Relaxed point defects in FeCo4Ga (C2/m)

Each is one defect in a periodic cell, named by the atoms that it adds and removes. Nearby atoms may have rearranged, and its site needn't be the most stable one. Unless it was free, the lattice is the bulk crystal's, which may come from another functional.

One interstitial H atom (Co32Fe8Ga8H, net moment 78.1 μB), relaxed in r2SCAN with the lattice free:
49
Lattice="0 11.5187 0 1.7269 -17.2781 -5.3317 -5.5586 -34.5562 -10.6598" pbc="T T T"
Ga -4.675 -43.191 -13.339
Ga -4.675 -37.443 -13.339
Ga -4.656 -34.558 -13.347
Co -2.021 -37.439 -12.43
Co -2.011 -34.558 -12.428
Co -2.021 -31.676 -12.43
Co -2.014 -28.798 -12.434
Co -3.747 -35.994 -11.509
Co -3.747 -33.121 -11.509
Co -3.742 -30.233 -11.51
Co -3.742 -27.364 -11.51
Fe -1.057 -33.112 -10.664
Fe -5.548 -31.669 -10.659
Fe -5.55 -28.798 -10.67
Fe -5.548 -25.927 -10.659
Fe -1.057 -24.484 -10.664
Fe -5.546 -23.039 -10.647
Co -2.858 -31.681 -9.833
Co -2.849 -28.798 -9.831
Co -2.858 -25.916 -9.833
Co -2.857 -23.039 -9.826
Co -4.574 -27.359 -8.91
Co -4.583 -24.477 -8.904
Co -4.583 -21.601 -8.904
Co -4.574 -18.719 -8.91
Ga -1.91 -24.479 -8.004
Ga -1.91 -21.598 -8.004
Ga -1.928 -18.733 -8.009
Ga -1.928 -15.826 -8.009
H 0.144 -17.28 -7.301
Co 0.767 -21.595 -7.1
Co 0.767 -12.964 -7.1
Co -0.969 -14.4 -6.179
Co -0.963 -11.52 -6.183
Co -0.969 -8.641 -6.179
Co -1.04 -17.28 -6.144
Fe -2.775 -12.965 -5.348
Fe -2.775 -10.075 -5.348
Co -0.069 -12.962 -4.497
Co -0.069 -10.078 -4.497
Co -0.072 -7.207 -4.496
Co -0.072 -4.315 -4.496
Co -1.842 -11.52 -3.639
Co -1.812 -8.643 -3.581
Co -1.807 -5.761 -3.574
Co -1.812 -2.878 -3.581
Ga 0.863 -5.761 -2.675
Co -0.901 -1.5 -1.756
Co -0.901 1.497 -1.756

One interstitial N atom (Co48Fe12Ga12N, net moment 115.8 μB), relaxed in r2SCAN with the lattice free:
73
Lattice="-7.3423 -0.0002 -5.3325 1.7215 -8.649 -5.3096 0.0002 -17.2979 0.0003" pbc="T T T"
Co -4.661 -21.635 -8.882
Co -4.642 -18.774 -8.885
Co -4.642 -15.846 -8.885
Co -4.661 -12.985 -8.882
Co -4.608 -24.474 -8.844
Co -4.608 -10.146 -8.845
Ga -6.432 -17.31 -8.009
Ga -6.453 -8.661 -7.951
Co -3.762 -20.218 -7.092
Co -3.773 -17.31 -7.098
Co -3.763 -14.401 -7.092
Co -3.786 -11.577 -7.066
Co -3.836 -8.661 -7.079
Co -3.786 -5.745 -7.067
Co -1.354 -8.661 -6.282
Co -1.024 -23.077 -6.163
Co -0.976 -20.189 -6.157
Co -5.474 -18.802 -6.197
Co -0.997 -17.31 -6.164
Co -5.474 -15.818 -6.197
Co -0.976 -14.431 -6.157
Co -5.535 -12.984 -6.182
Co -1.024 -11.543 -6.163
Co -5.528 -10.128 -6.156
Co -5.528 -7.194 -6.156
Co -5.535 -4.338 -6.183
N 0.322 -8.661 -5.788
Fe 1.711 -20.192 -5.315
Fe -2.802 -18.761 -5.335
Fe -2.802 -15.859 -5.335
Fe -7.327 -14.409 -5.333
Fe 1.711 -14.428 -5.315
Fe -2.793 -12.987 -5.315
Fe -2.865 -10.136 -5.297
Fe -7.335 -8.661 -5.333
Fe -2.865 -7.186 -5.297
Fe -2.793 -4.335 -5.315
Fe -7.327 -2.913 -5.334
Fe -7.01 -17.31 -5.234
Co -0.098 -21.644 -4.484
Co -0.099 -18.74 -4.473
Co -4.587 -17.31 -4.515
Co -0.099 -15.88 -4.473
Co -4.621 -14.398 -4.498
Co -0.098 -12.976 -4.484
Co -4.643 -11.577 -4.478
Co -0.043 -10.053 -4.491
Co -4.653 -8.661 -4.478
Co -0.043 -7.269 -4.491
Co -4.643 -5.745 -4.478
Co -4.621 -2.924 -4.499
Co -1.817 -20.182 -3.562
Co -1.869 -17.31 -3.603
Co -1.817 -14.438 -3.562
Co -1.817 -11.536 -3.563
Co -1.881 -8.661 -3.568
Co -1.817 -5.786 -3.563
Ga 0.833 -20.186 -2.666
Ga -3.698 -15.837 -2.71
Ga 0.833 -14.434 -2.666
Ga -3.643 -12.991 -2.665
Ga 0.834 -11.529 -2.674
Ga -3.67 -10.111 -2.67
Ga -3.67 -7.211 -2.67
Ga 0.834 -5.792 -2.675
Ga -3.643 -4.331 -2.665
Ga -3.698 -1.485 -2.711
Co -0.979 -12.999 -1.761
Co -0.978 -10.091 -1.769
Co -0.978 -7.231 -1.769
Co -0.979 -4.323 -1.761
Co -0.939 -15.915 -1.728
Co -0.94 -1.407 -1.728

One interstitial C atom (CCo48Fe12Ga12, net moment 115.1 μB), relaxed in r2SCAN with the lattice free:
73
Lattice="7.3514 0.0002 5.3329 -1.7218 -8.6351 5.308 0 -17.2704 0.0003" pbc="T T T"
Co 1.014 -15.796 1.796
Co 0.962 -12.965 1.758
Co 0.978 -10.106 1.758
Co 0.979 -7.188 1.758
Co 0.962 -4.329 1.758
Co 1.014 -1.498 1.796
Ga -0.818 -8.647 2.642
Ga -0.834 -17.282 2.674
Co 1.864 -11.551 3.55
Co 1.849 -8.647 3.545
Co 1.864 -5.743 3.549
Co 1.837 -20.192 3.576
Co 1.78 -17.282 3.558
Co 1.837 -14.373 3.576
Co 4.265 -17.282 4.369
Co 0.151 -10.141 4.442
Co 0.151 -7.153 4.442
Co 0.089 -21.598 4.462
Co 0.091 -18.744 4.485
Co 0.091 -15.821 4.485
Co 4.607 -14.41 4.477
Co 0.089 -12.966 4.462
Co 4.651 -11.522 4.486
Co 4.63 -8.647 4.478
Co 4.651 -5.772 4.486
Co 4.607 -2.884 4.477
C 5.94 -17.282 4.848
Fe -1.709 -23.027 5.305
Fe 2.757 -18.757 5.346
Fe -1.715 -17.282 5.308
Fe 2.757 -15.807 5.346
Fe 2.833 -12.964 5.325
Fe -1.709 -11.537 5.305
Fe 7.341 -11.526 5.328
Fe 2.824 -10.093 5.308
Fe 2.824 -7.201 5.308
Fe 7.341 -5.768 5.328
Fe 2.833 -4.33 5.325
Fe -1.388 -8.647 5.402
Co 1.005 -23.012 6.144
Co 5.584 -18.668 6.146
Co 5.584 -15.896 6.146
Co 1.005 -11.552 6.144
Co 1.029 -8.647 6.125
Co 0.98 -20.192 6.165
Co 0.971 -17.282 6.163
Co 0.98 -14.372 6.165
Co 5.53 -12.974 6.159
Co 5.531 -10.076 6.171
Co 5.531 -7.218 6.171
Co 5.53 -4.32 6.158
Co 3.763 -8.647 7.048
Co 3.804 -20.153 7.078
Co 3.752 -17.282 7.068
Co 3.804 -14.412 7.078
Co 3.807 -11.518 7.076
Co 3.807 -5.776 7.076
Ga 1.928 -24.451 7.933
Ga 1.929 -10.113 7.932
Ga 1.98 -21.606 7.977
Ga 6.467 -20.147 7.969
Ga 1.956 -18.728 7.972
Ga 1.956 -15.837 7.972
Ga 6.467 -14.417 7.969
Ga 1.98 -12.959 7.977
Ga 6.468 -11.521 7.975
Ga 6.468 -5.772 7.975
Co 4.651 -21.611 8.878
Co 4.653 -18.71 8.872
Co 4.653 -15.854 8.872
Co 4.651 -12.953 8.878
Co 4.693 -10.039 8.914
Co 4.693 -7.255 8.914

One interstitial B atom (BCo48Fe12Ga12, net moment 116.3 μB), relaxed in r2SCAN with the lattice free:
73
Lattice="-7.2085 0 -5.3467 1.7538 -8.6323 -5.4126 0.0001 -17.2648 -0.0001" pbc="T T T"
Co -4.486 -24.471 -9
Co -4.482 -21.615 -9.008
Co -4.482 -18.702 -9.011
Co -4.482 -15.79 -9.008
Co -4.486 -12.934 -9
Co -4.493 -10.07 -8.99
Ga -1.87 -21.619 -8.084
Ga -6.257 -20.192 -8.116
Ga -1.87 -18.702 -8.085
Ga -6.257 -17.213 -8.116
Ga -1.87 -15.786 -8.084
Ga -6.29 -11.545 -7.997
Ga -6.29 -8.594 -7.997
Co -3.68 -20.153 -7.18
Co -3.68 -17.252 -7.18
Co -3.677 -14.362 -7.169
Co -3.664 -11.498 -7.151
Co -3.664 -8.642 -7.151
Co -3.677 -5.777 -7.169
Co -0.919 -23.057 -6.255
Co -0.918 -20.154 -6.27
Co -0.918 -17.251 -6.27
Co -0.919 -14.348 -6.255
Co -5.406 -18.702 -6.248
Co -5.404 -15.824 -6.225
Co -5.397 -12.964 -6.204
Co -0.942 -11.477 -6.236
Co -5.394 -10.07 -6.192
Co -0.942 -8.663 -6.236
Co -5.397 -7.176 -6.204
Co -5.404 -4.316 -6.225
B 0.375 -10.07 -5.9
Fe -2.728 -21.597 -5.425
Fe -2.726 -18.702 -5.432
Fe -7.194 -17.251 -5.364
Fe -2.728 -15.808 -5.425
Fe -2.733 -12.952 -5.376
Fe -7.196 -11.527 -5.358
Fe -7.196 -8.613 -5.358
Fe -2.733 -7.188 -5.376
Fe -7.194 -2.889 -5.364
Fe -2.736 -10.07 -5.348
Co -0.042 -21.606 -4.587
Co -0.027 -18.702 -4.616
Co -0.042 -15.799 -4.586
Co -4.517 -17.273 -4.549
Co -4.513 -14.409 -4.53
Co -0.05 -12.926 -4.537
Co -4.52 -11.525 -4.518
Co -4.52 -8.615 -4.518
Co -0.05 -7.214 -4.537
Co -4.513 -5.731 -4.53
Co -4.517 -2.867 -4.549
Co -0.166 -10.07 -4.175
Co -1.791 -20.167 -3.702
Co -1.791 -17.238 -3.702
Co -1.776 -14.395 -3.622
Co -1.838 -11.552 -3.564
Co -1.838 -8.588 -3.564
Co -1.776 -5.745 -3.621
Ga -3.595 -15.853 -2.682
Ga 0.883 -14.381 -2.723
Ga 0.883 -5.759 -2.723
Ga -3.596 -4.287 -2.681
Ga -3.585 -1.438 -2.702
Co -0.789 -18.702 -2.184
Co -0.94 -15.847 -1.811
Co -0.954 -12.971 -1.776
Co -0.954 -7.169 -1.776
Co -0.94 -4.293 -1.811
Co -0.95 -10.07 -1.748
Fe 0.001 -14.408 -0.016
Fe 0.001 -5.732 -0.015

One interstitial P atom (Co48Fe12Ga12P, net moment 115.8 μB), relaxed in r2SCAN with the lattice free:
73
Lattice="7.2766 -0.0002 5.3876 -1.7046 -8.7489 5.3587 -0.0003 -17.4976 -0.0005" pbc="T T T"
Fe 0.029 -14.581 0.036
Fe 0.029 -2.922 0.037
Fe 0.028 -0.003 0.023
Fe 0.088 -8.751 0.07
Co 0.987 -16.052 1.793
Co 0.999 -13.156 1.79
Co 0.974 -10.245 1.797
Co 0.974 -7.258 1.797
Co 0.999 -4.347 1.79
Co 0.987 -1.45 1.793
Ga -0.85 -20.39 2.7
Ga 3.652 -16.038 2.713
Ga -0.85 -14.61 2.7
Ga 3.624 -13.141 2.7
Ga -0.844 -8.751 2.693
Ga 3.624 -4.362 2.7
Ga 3.652 -1.465 2.714
Ga -0.776 -11.737 2.792
Ga -0.776 -5.765 2.793
Co 1.829 -20.406 3.604
Co 1.835 -17.5 3.613
Co 1.829 -14.595 3.605
Co 1.818 -11.693 3.638
Co 1.789 -8.751 3.553
Co 1.818 -5.81 3.639
Co 4.225 -8.752 3.754
Co 0.117 -21.88 4.531
Co 0.104 -18.944 4.531
Co 4.626 -17.5 4.533
Co 0.104 -16.056 4.531
Co 0.117 -13.121 4.531
Co 4.573 -11.688 4.514
Co 4.573 -5.814 4.514
Co 4.613 -14.573 4.553
Co 0.135 -10.192 4.552
Co 0.135 -7.31 4.552
Co 4.613 -2.93 4.553
Fe -1.648 -20.453 5.357
Fe 2.811 -18.969 5.357
Fe 2.812 -16.031 5.357
Fe -1.648 -14.547 5.358
Fe 2.813 -13.116 5.388
Fe 2.855 -10.187 5.38
Fe 2.855 -7.316 5.38
Fe 2.813 -4.387 5.388
P 5.019 -8.751 5.55
Co 0.978 -20.477 6.148
Co 0.978 -14.524 6.148
Co 1.017 -23.363 6.225
Co 5.501 -18.958 6.227
Co 1.006 -17.5 6.228
Co 5.501 -16.043 6.227
Co 5.512 -13.123 6.239
Co 1.018 -11.638 6.225
Co 1.032 -8.751 6.235
Co 5.512 -4.38 6.239
Co 5.578 -10.534 6.414
Co 5.578 -6.968 6.414
Co 3.785 -17.5 7.093
Co 3.735 -23.297 7.198
Co 3.804 -20.442 7.152
Co 3.804 -14.559 7.152
Co 3.735 -11.704 7.198
Co 3.77 -8.752 7.318
Ga 1.845 -19.188 7.871
Ga 1.846 -15.813 7.872
Ga 6.413 -17.5 8.08
Co 4.651 -24.754 9.013
Co 4.618 -21.867 8.992
Co 4.592 -18.938 9.031
Co 4.592 -16.062 9.031
Co 4.618 -13.133 8.992
Co 4.651 -10.247 9.013
